Relaxed structures: Fm-3m Pt(111) on P63/mmc Nb2GaC(0001)

9 cells of Pt(111) on 7 of Nb2GaC(0001), with [01-1] along [5-4-10]; the film is strained by −0.9% and −0.9% in the plane and +1.4% along its normal. The learned potential PET-MAD placed the film on the substrate, for up to three pairs of terminations. DFT then relaxed up to 6 Å on each side of the interface, with the rest of the substrate held and the rest of the film rigid, and the same atoms of each slab alone.

The strained slab of Fm-3m Pt(111) alone (Pt54), relaxed in r2SCAN+rVV10:
54
Lattice="-1.5631 8.122 0 -6.2523 -5.4146 0 0 0 25.6" pbc="T T F"
Pt -6.118 -3.681 7.075
Pt -4.034 -1.876 7.075
Pt -6.639 -0.973 7.075
Pt -1.95 -0.071 7.075
Pt -4.555 0.831 7.075
Pt -7.16 1.734 7.075
Pt -2.471 2.636 7.075
Pt -5.076 3.539 7.075
Pt -2.992 5.344 7.075
Pt -4.591 -3.487 9.391
Pt -2.507 -1.682 9.391
Pt -5.112 -0.779 9.391
Pt -0.423 0.123 9.391
Pt -3.028 1.026 9.391
Pt -5.633 1.928 9.391
Pt -0.944 2.83 9.391
Pt -3.549 3.733 9.391
Pt -1.465 5.538 9.391
Pt -5.663 -2.374 11.664
Pt -3.579 -0.569 11.664
Pt -6.184 0.333 11.664
Pt -1.495 1.236 11.664
Pt -4.1 2.138 11.664
Pt -6.705 3.04 11.664
Pt -2.016 3.943 11.664
Pt -4.621 4.845 11.664
Pt -2.537 6.65 11.664
Pt -6.221 -3.986 13.94
Pt -4.137 -2.181 13.94
Pt -6.742 -1.279 13.94
Pt -2.053 -0.376 13.94
Pt -4.658 0.526 13.94
Pt -7.263 1.428 13.94
Pt -2.574 2.331 13.94
Pt -5.179 3.233 13.94
Pt -3.095 5.038 13.94
Pt -4.658 -3.684 16.221
Pt -2.574 -1.879 16.221
Pt -5.179 -0.976 16.221
Pt -0.489 -0.074 16.221
Pt -3.095 0.829 16.221
Pt -5.7 1.731 16.221
Pt -1.01 2.634 16.221
Pt -3.616 3.536 16.221
Pt -1.532 5.341 16.221
Pt -5.702 -2.477 18.542
Pt -3.618 -0.673 18.542
Pt -6.223 0.23 18.542
Pt -1.534 1.132 18.542
Pt -4.139 2.035 18.542
Pt -6.744 2.937 18.542
Pt -2.055 3.84 18.542
Pt -4.66 4.742 18.542
Pt -2.576 6.547 18.542
